Relaxed surfaces of Ta5Sn6Ni6 (Cm)

Miller indices refer to the conventional cell with roughly a = 7.3 Å, b = 12.6 Å, c = 7.2 Å, beta = 109.5°. A slab's termination, or an adsorbate's site, needn't be the most stable one. Unless it was free, the lattice is the bulk crystal's, which may come from another functional.

A (001) slab with Cl added as an adsorbate (ClNi12Sn12Ta10), relaxed in RPBE with the first 26 atoms held:
35
Lattice="7.3641 0 0 3.6821 6.3815 0 0 0 27.0903" pbc="T T F"
Sn 1.227 2.126 6.299
Sn 4.909 4.256 6.299
Sn 4.908 0 6.383
Ni 7.36 0 7.248
Ni 3.682 2.128 7.213
Ni 7.364 4.254 7.213
Ta 2.407 0 8.004
Ta 6.161 2.157 8.004
Ta 2.479 4.224 8.004
Sn 3.777 1.966 9.802
Sn 7.459 4.416 9.802
Sn 7.156 0 9.878
Ni 2.278 0 10.542
Ni 6.225 2.297 10.551
Ni 2.543 4.084 10.551
Ta 1.227 2.12 11.456
Ta 4.909 4.262 11.456
Sn 2.564 0 13.137
Sn 6.083 2.038 13.134
Sn 9.765 4.343 13.134
Ni 1.231 2.122 14.071
Ni 4.913 4.259 14.071
Ni 4.907 0 14.256
Ta 7.343 0 14.947
Ta 3.697 2.146 14.949
Ta 7.379 4.236 14.949
Sn 4.69 0.025 16.839
Sn 1.373 1.878 16.766
Sn 4.989 4.437 16.763
Ni 7.474 4.059 17.361
Ni 3.813 2.338 17.502
Ni 10.813 6.362 17.495
Ta 6.192 2.124 18.28
Ta 2.431 4.211 18.292
Cl 7.743 3.57 19.901
